Relaxed surfaces of ThCo2Si2 (I4/mmm)

Miller indices refer to the conventional cell with roughly a = 4.0 Å, c = 9.8 Å. A slab's termination, or an adsorbate's site, needn't be the most stable one. Unless it was free, the lattice is the bulk crystal's, which may come from another functional.

A (001) slab with H added as an adsorbate (Co8HSi8Th4, net moment 4.4 μB), relaxed in r2SCAN with the first 12 atoms held:
21
Lattice="4.0624 4.0624 0 -4.0624 4.0624 0 0 0 23.8122" pbc="T T F"
Si -2.031 2.031 6.719
Si 2.031 2.031 6.719
Co 0 2.031 7.66
Co -2.031 4.062 7.66
Co 2.031 4.062 7.66
Co 0 6.094 7.66
Si 0 0 8.721
Si 0 4.062 8.721
Th -2.031 2.031 10.011
Th 2.031 2.031 10.011
Si 0 0 11.301
Si 0 4.062 11.301
Co -2.031 4.062 12.425
Co 2.031 4.063 12.425
Co 0 6.094 12.357
Co 0 2.031 12.474
Si -1.952 6.094 13.511
Si 1.952 6.094 13.512
Th 0 0.126 14.547
Th 0 3.937 14.547
H 0.001 2.031 15.947

A (001) slab with CH3 added as an adsorbate (CCo8H3Si8Th4, net moment 5.2 μB), relaxed in r2SCAN with the first 12 atoms held:
24
Lattice="4.0624 4.0624 0 -4.0624 4.0624 0 0 0 23.8122" pbc="T T F"
Th 0 0 6.865
Th 0 4.062 6.865
Si -2.031 2.031 7.809
Si 2.031 2.031 7.809
Co 0 2.031 8.931
Co -2.031 4.062 8.931
Co 2.031 4.062 8.931
Co 0 6.094 8.931
Si 0 0 10.011
Si 0 4.062 10.011
Th -2.031 2.031 11.301
Th 2.031 2.031 11.301
Si 0.003 4.058 12.634
Si 0.001 8.122 12.634
Co 0.006 2.027 13.666
Co -2.029 4.066 13.663
Co 2.033 4.055 13.666
Co -0.005 6.09 13.663
Si -2.029 6.09 14.593
Si 2.03 6.094 14.699
C 2.021 6.101 16.588
H -1.053 2.311 16.963
H 1.759 5.11 16.962
H 1.291 6.824 16.954
